Relaxed crystal structures

BaPbO3 (Pm-3m), relaxed in PBE:
{"group": "Pm-3m", "cell": {"a": 4.35}, "sites": [["O", "3c", 0, 0.5, 0.5], ["Ba", "1a", 0, 0, 0], ["Pb", "1b", 0.5, 0.5, 0.5]]}

Hf3AuO (Pm-3m), relaxed in PBE:
{"group": "Pm-3m", "cell": {"a": 4.405}, "sites": [["Hf", "3c", 0, 0.5, 0.5], ["Au", "1a", 0, 0, 0], ["O", "1b", 0.5, 0.5, 0.5]]}

Sc3AuO (Pm-3m), relaxed in PBE:
{"group": "Pm-3m", "cell": {"a": 4.376}, "sites": [["Sc", "3c", 0, 0.5, 0.5], ["Au", "1a", 0, 0, 0], ["O", "1b", 0.5, 0.5, 0.5]]}

Sc3PtO (Pm-3m), relaxed in PBE:
{"group": "Pm-3m", "cell": {"a": 4.333}, "sites": [["Sc", "3c", 0, 0.5, 0.5], ["Pt", "1a", 0, 0, 0], ["O", "1b", 0.5, 0.5, 0.5]]}

Sc3GeO (Pm-3m), relaxed in PBE:
{"group": "Pm-3m", "cell": {"a": 4.345}, "sites": [["Sc", "3c", 0, 0.5, 0.5], ["Ge", "1a", 0, 0, 0], ["O", "1b", 0.5, 0.5, 0.5]]}

Sc3AlO (Pm-3m), relaxed in PBE:
{"group": "Pm-3m", "cell": {"a": 4.388}, "sites": [["Sc", "3c", 0, 0.5, 0.5], ["Al", "1a", 0, 0, 0], ["O", "1b", 0.5, 0.5, 0.5]]}

Hf3AlO (Pm-3m), relaxed in PBE:
{"group": "Pm-3m", "cell": {"a": 4.415}, "sites": [["Hf", "3c", 0, 0.5, 0.5], ["Al", "1a", 0, 0, 0], ["O", "1b", 0.5, 0.5, 0.5]]}

BaBiO3 (Pm-3m), relaxed in PBE:
{"group": "Pm-3m", "cell": {"a": 4.413}, "sites": [["O", "3c", 0, 0.5, 0.5], ["Ba", "1a", 0, 0, 0], ["Bi", "1b", 0.5, 0.5, 0.5]]}
